La3Fe2Au2 (C2/m)

La3Fe2Au2 was built from La3Ni2Au2 (C2/m; itself a constructed crystal) by replacing Ni by Fe.

How was it computed?
Structure relaxed by PBEsol in our DFT code. Relaxed separately: the hybrid HSE06 (our DFT code), the machine-learned potential PET-OMat-S and r2SCAN (our DFT code).

Computing times, on virtual CPUs of a shared Intel Xeon server
Method | k-points | One run
PBEsol (our DFT code) | 10×10×5 | 76 s on 2 CPUs
r2SCAN (our DFT code) | 10×10×5 | 2.7 min on 1 CPU
OFR2 (VASP) | 10×10×5 | not given
HSE06 (our DFT code) | 8×8×4 | 3.3 min on 8 CPUs
PET-OMat-S | n/a | under 1 s on 1 CPU
One run is the wall time to compute the 7-atom cell from scratch, at fixed geometry with those k-points, plus any analysis of its bands, orbitals and charges, which differs between methods.

The properties listed below are for a state with no moment on Fe. HSE06 tends to make a metal's bands too wide and its moments too large, so a GGA is often nearer to measurement. The density of states is a broadened average over interpolated bands, and can be 20% or more from the value at the Fermi level itself. A review of the runs doubts the volume per atom, density of states and formation energy from r2SCAN (our DFT code) and HSE06 (our DFT code), as a missing or small moment may come from starting with too little spin, or none.

Where are the atoms?
Monoclinic, C2/m (No. 12), with a = 11.198 Å, b = 3.860 Å, c = 8.130 Å, β = 114.3°
Fe 4i (0.2864, 0, 0.049)
La 2a (0, 0, 0), 4i (0.1878, 0, 0.659)
Au 4i (0.5290, 0, 0.327)

What does the calculation predict?
Method | Formation energy (eV/atom) | Volume per atom (Å³) | Bulk modulus (GPa) | Density of states within 0.4 eV of E_F (states/eV per atom)
PBEsol | −0.363 | 22.87 | n/a | 0.97
HSE06 | 0.049 | 23.77 | n/a | 0.63
PET-OMat-S | −0.404 | 24.08 | 66 | n/a
r2SCAN | n/a | 23.79 | n/a | 0.90

It has no band gap in PBEsol, and the states at the Fermi level are mainly La d and Fe d. It has none in HSE06 either.

What is known of its stability?
At 0 K, PBEsol finds no imaginary vibration at the zone centre.